Relaxed surfaces of Y2O2Te (I4/mmm)

Miller indices refer to the conventional cell with roughly a = 3.9 Å, c = 12.3 Å. A slab's termination, or an adsorbate's site, needn't be the most stable one. Unless it was free, the lattice is the bulk crystal's, which may come from another functional.

A (001) slab (12 O, 6 Te and 12 Y atoms), relaxed in r2SCAN+rVV10:
30
Lattice="5.5314 0 0 0 5.5314 0 0 0 33.8803" pbc="T T F"
Te 0 0 7.825
Y 2.766 0 9.667
Y 0 2.766 9.667
O 1.413 1.413 10.745
O 4.119 1.413 10.745
O 1.413 4.119 10.745
O 4.119 4.119 10.745
Y 0 0 11.759
Y 2.766 2.766 11.885
Te 2.766 0 13.843
Te 0 2.766 13.842
Y 0 0 15.853
Y 2.766 2.766 15.865
O 1.382 1.383 16.94
O 4.15 1.383 16.94
O 1.382 4.149 16.94
O 4.15 4.149 16.94
Y 2.766 0 18.016
Y 0 2.766 18.027
Te 0 0 20.039
Te 2.766 2.766 20.037
Y 2.766 0 21.995
Y 0 2.766 22.121
O 1.413 1.353 23.136
O 4.119 1.353 23.136
O 1.413 4.178 23.136
O 4.119 4.178 23.136
Y 0 0 24.213
Y 2.766 2.766 24.214
Te 0 2.766 26.055

A (001) slab (6 O, 3 Te and 6 Y atoms), relaxed in r2SCAN+rVV10 with the first 5 atoms held:
15
Lattice="3.9113 0 0 0 3.9113 0 0 0 31.8648" pbc="T T F"
Te 1.956 1.956 13.843
Y 0 0 15.859
O 1.956 0 16.94
O 0 1.956 16.94
Y 1.956 1.956 18.021
Te 0 0 7.542
Y 1.956 1.956 9.607
O 1.956 0 10.73
O 0 1.956 10.73
Y 0 0 11.767
Te 0 0 20.104
Y 1.956 1.956 22.008
O 1.956 0 23.167
O 0 1.956 23.167
Y 0 0 24.155

A (103) slab (12 O, 6 Te and 12 Y atoms), relaxed in r2SCAN+rVV10:
30
Lattice="3.9113 0 0 -1.9556 8.5311 0 0 0 30.9174" pbc="T T F"
O 1.956 2.152 7.664
Te 1.956 5.893 8.311
Y 1.956 0.044 8.442
Y 0 2.927 8.368
O 0 0.86 9.101
O 0 8.12 10.568
Y 0 5.95 11.121
Te 1.956 3.154 11.156
Y 0 0.346 11.305
O 1.956 6.742 11.912
O 0 5.385 13.31
Y 0 3.271 14.004
Te 1.956 0.471 14.056
Y 1.956 6.172 14.052
O 1.956 4.047 14.743
O 0 2.718 16.174
Y 0 0.593 16.865
Y 1.956 3.493 16.913
Te 0 6.294 16.862
O 1.956 1.379 17.607
O 0 0.022 19.005
Y 1.956 6.419 19.612
Y 1.956 0.815 19.796
Te 0 3.61 19.761
O 0 7.175 20.35
O 1.956 5.904 21.817
Y 1.956 3.837 22.549
Y 0 6.72 22.475
Te 0 0.872 22.606
O 0 4.613 23.253

A (105) slab (24 O, 12 Te and 24 Y atoms), relaxed in r2SCAN+rVV10:
60
Lattice="7.8226 0 0 -1.9556 11.5746 0 0 0 27.8573" pbc="T T F"
Te 0.005 0.5 7.486
O 1.931 5.024 8.169
O 5.899 5.013 8.217
Y 1.824 2.842 8.455
Y 5.996 2.84 8.465
Y 3.904 5.535 9.039
O 3.908 3.241 9.096
Y 0.02 5.687 9.08
O 0.003 3.487 9.425
Te 1.922 8.496 9.524
Te 5.825 8.127 9.865
O 5.859 1.623 10.289
O 1.95 1.651 10.289
Y -0.055 10.926 10.365
Y 3.949 10.908 10.377
Y 3.907 2.198 11.176
O 1.947 11.552 11.213
Y -0.012 2.185 11.267
O 5.858 11.548 11.323
Te 1.989 5.152 11.685
Te 5.825 4.772 11.947
O -0.017 9.948 12.346
O 3.914 9.929 12.363
Y -0.006 7.714 12.463
Y 3.913 7.692 12.482
Y 1.947 10.491 13.222
Y 5.862 10.477 13.288
O 1.952 8.289 13.396
O 5.866 8.278 13.442
Te 1.966 1.836 13.834
Te 5.856 1.488 14.023
O 0.001 6.621 14.415
O 3.915 6.609 14.462
Y 0.005 4.421 14.569
Y 3.92 4.408 14.635
Y 1.953 7.207 15.375
Y 5.872 7.185 15.394
O 1.953 4.97 15.495
O 5.884 4.95 15.511
Te 0.042 10.127 15.91
Te 3.878 9.746 16.173
O 0.009 3.351 16.535
Y 0.012 1.139 16.59
O 3.92 3.346 16.644
Y 3.916 1.125 16.681
Y 1.918 3.99 17.48
Y 5.922 3.972 17.492
O 1.963 1.7 17.568
O 5.873 1.673 17.568
Te 0.042 6.772 17.993
Te 3.945 6.403 18.334
O 5.864 11.412 18.433
O 3.915 0.083 18.761
Y 5.847 9.212 18.777
Y 1.963 9.363 18.819
Y 1.827 0.483 19.392
Y 5.999 0.482 19.402
O -0.032 9.885 19.64
O 3.936 9.874 19.688
Te -0.005 2.824 20.371
